Relaxed surfaces of MnGa4Co5 (R-3m)

Miller indices refer to the conventional cell with roughly a = 4.0 Å, c = 24.8 Å. A slab's termination, or an adsorbate's site, needn't be the most stable one. Unless it was free, the lattice is the bulk crystal's, which may come from another functional.

A (11-20) slab with C added as an adsorbate (1 C, 50 Co, 40 Ga and 10 Mn atoms, net moment 0.2 μB), relaxed in RPBE with the first 60 atoms held:
101
Lattice="7.1136 0 0 -2.3712 16.8074 0 0 0 22.4941" pbc="T T F"
Ga 5.957 3.338 5.702
Ga 3.534 5.064 5.698
Ga 1.209 11.744 5.698
Ga -1.215 13.469 5.702
Ga 1.266 1.646 5.751
Ga 1.104 6.759 5.757
Ga 3.639 10.049 5.757
Ga 3.476 15.161 5.751
Mn 3.557 0 5.869
Mn -1.186 8.404 5.863
Co 5.999 0.862 5.968
Co 3.583 2.586 6
Co 1.188 4.202 5.979
Co 5.906 5.815 6.005
Co 3.486 7.546 5.964
Co 1.257 9.262 5.964
Co -1.163 10.992 6.005
Co 3.554 12.606 5.979
Co 1.159 14.221 6
Co -1.256 15.945 5.968
Mn 0 0 7.932
Co 2.367 0.873 7.944
Ga 4.758 1.612 7.942
Ga 4.726 6.792 7.941
Co 0.004 7.532 7.943
Mn 2.371 8.404 7.935
Co 4.738 9.276 7.943
Ga 0.017 10.016 7.941
Ga -0.015 15.195 7.942
Co 2.375 15.935 7.944
Co 0.006 2.511 7.961
Ga 2.37 3.379 7.956
Co 4.744 4.202 7.967
Ga 0.004 5.024 7.956
Co 2.365 5.892 7.965
Co 2.378 10.915 7.965
Ga 4.739 11.783 7.956
Co -0.001 12.605 7.967
Ga 2.372 13.429 7.956
Co 4.736 14.296 7.961
Mn 3.557 0 9.997
Co 5.931 0.881 9.997
Ga 1.191 1.596 9.997
Co 3.558 2.532 9.997
Ga 5.932 3.362 9.997
Co 1.187 4.204 9.997
Ga 3.555 5.046 9.997
Co 5.93 5.873 9.997
Ga 1.185 6.808 9.997
Co 3.558 7.53 9.997
Mn -1.186 8.404 9.997
Co 1.185 9.278 9.997
Ga 3.558 9.999 9.997
Co -1.187 10.935 9.997
Ga 1.187 11.761 9.997
Co 3.555 12.604 9.997
Ga -1.19 13.446 9.997
Co 1.184 14.275 9.997
Ga 3.552 15.211 9.997
Co -1.189 15.926 9.997
Co 2.371 0.873 12.05
Co 0.013 2.515 12.029
Ga 2.378 3.375 12.032
Co 4.753 4.201 12.024
Ga 0.013 5.026 12.041
Co 2.386 5.882 12.022
Ga 4.759 6.796 12.037
Mn 2.408 8.388 12.035
Co 2.358 10.912 12.045
Ga 4.708 11.801 12.011
Ga 2.353 13.445 12.023
Co 4.726 14.309 12.03
Ga -0.023 15.197 12.05
Mn 7.111 0.01 12.056
Ga 4.763 1.617 12.05
Co 0.035 7.535 12.078
Co 4.758 9.295 12.069
Ga 0.027 10.022 12.083
Co -0.024 12.589 12.056
Co 2.372 15.942 12.05
Co 5.999 0.868 14.028
Co 3.586 2.581 13.986
Co 1.194 4.17 14.01
Co 5.908 5.835 13.996
Co 3.552 7.523 14.009
Co 3.527 12.648 13.99
Co 1.145 14.247 13.985
Co -1.26 15.972 14.021
Mn 3.559 0.006 14.133
Co 1.399 9.096 14.106
Co -1.322 11.104 14.064
Ga 1.274 1.643 14.242
Mn 5.927 8.39 14.166
Ga 5.954 3.348 14.292
Ga 3.537 5.051 14.283
Ga 1.136 6.672 14.267
Ga 3.623 10.053 14.274
Ga 1.238 11.788 14.271
Ga -1.242 13.54 14.34
Ga 3.467 15.18 14.251
C -0.026 10.028 14.572

A (11-20) slab (50 Co, 40 Ga and 10 Mn atoms, net moment 1.8 μB), relaxed in RPBE with the first 60 atoms held:
100
Lattice="7.1136 0 0 -2.3712 16.8074 0 0 0 22.4941" pbc="T T F"
Ga 5.957 3.338 5.702
Ga 3.534 5.064 5.698
Ga 1.209 11.744 5.698
Ga -1.215 13.469 5.702
Ga 1.266 1.646 5.751
Ga 1.104 6.759 5.757
Ga 3.639 10.049 5.757
Ga 3.476 15.161 5.751
Mn 3.557 0 5.869
Mn -1.186 8.404 5.863
Co 5.999 0.862 5.968
Co 3.583 2.586 6
Co 1.188 4.202 5.979
Co 5.906 5.815 6.005
Co 3.486 7.546 5.964
Co 1.257 9.262 5.964
Co -1.163 10.992 6.005
Co 3.554 12.606 5.979
Co 1.159 14.221 6
Co -1.256 15.945 5.968
Mn 0 0 7.932
Co 2.367 0.873 7.944
Ga 4.758 1.612 7.942
Ga 4.726 6.792 7.941
Co 0.004 7.532 7.943
Mn 2.371 8.404 7.935
Co 4.738 9.276 7.943
Ga 0.017 10.016 7.941
Ga -0.015 15.195 7.942
Co 2.375 15.935 7.944
Co 0.006 2.511 7.961
Ga 2.37 3.379 7.956
Co 4.744 4.202 7.967
Ga 0.004 5.024 7.956
Co 2.365 5.892 7.965
Co 2.378 10.915 7.965
Ga 4.739 11.783 7.956
Co -0.001 12.605 7.967
Ga 2.372 13.429 7.956
Co 4.736 14.296 7.961
Mn 3.557 0 9.997
Co 5.931 0.881 9.997
Ga 1.191 1.596 9.997
Co 3.558 2.532 9.997
Ga 5.932 3.362 9.997
Co 1.187 4.204 9.997
Ga 3.555 5.046 9.997
Co 5.93 5.873 9.997
Ga 1.185 6.808 9.997
Co 3.558 7.53 9.997
Mn -1.186 8.404 9.997
Co 1.185 9.278 9.997
Ga 3.558 9.999 9.997
Co -1.187 10.935 9.997
Ga 1.187 11.761 9.997
Co 3.555 12.604 9.997
Ga -1.19 13.446 9.997
Co 1.184 14.275 9.997
Ga 3.552 15.211 9.997
Co -1.189 15.926 9.997
Co 2.368 0.874 12.049
Co 0.007 2.511 12.033
Ga 2.372 3.38 12.036
Co 4.746 4.205 12.028
Ga 0.006 5.025 12.037
Co 2.368 5.893 12.029
Co 2.378 10.916 12.03
Ga 4.738 11.783 12.037
Co -0.003 12.601 12.03
Ga 2.37 13.43 12.038
Co 4.737 14.296 12.034
Co 2.375 15.935 12.05
Mn 0 0.002 12.061
Ga 4.758 1.613 12.052
Ga 4.727 6.794 12.055
Co 0.006 7.531 12.05
Mn 2.372 8.404 12.06
Co 4.737 9.278 12.051
Ga 0.017 10.015 12.055
Ga -0.014 15.196 12.053
Co 6.001 0.865 14.025
Co 3.583 2.588 13.993
Co 1.192 4.201 14.014
Co 5.91 5.818 13.99
Co 3.486 7.553 14.029
Co 1.265 9.261 14.031
Co -1.162 11.001 13.993
Co 3.554 12.608 14.013
Co 1.162 14.223 13.997
Co -1.259 15.948 14.024
Mn 3.557 0.002 14.125
Mn -1.182 8.409 14.128
Ga 1.267 1.646 14.241
Ga 1.109 6.758 14.233
Ga 3.643 10.053 14.237
Ga 3.475 15.165 14.242
Ga 5.959 3.34 14.288
Ga 3.537 5.067 14.291
Ga 1.21 11.745 14.301
Ga -1.214 13.475 14.293
